Relaxed crystal structures

CdGa4Sb4Se (Cm), relaxed in r2SCAN+rVV10:
{"group": "Cm", "cell": {"a": 14.295, "b": 4.309, "c": 10.576, "beta": 119.15}, "sites": [["Cd", "2a", 0.008, 0, 0.012], ["Ga", "2a", 0.2007, 0, 0.7962], ["Ga", "2a", 0.4074, 0, 0.5975], ["Ga", "2a", 0.6066, 0, 0.4023], ["Ga", "2a", 0.8, 0, 0.1991], ["Se", "2a", 0.6165, 0, 0.1733], ["Sb", "2a", 0.7955, 0, 0.949], ["Sb", "2a", 0.0032, 0, 0.7463], ["Sb", "2a", 0.2072, 0, 0.5492], ["Sb", "2a", 0.403, 0, 0.3445]]}
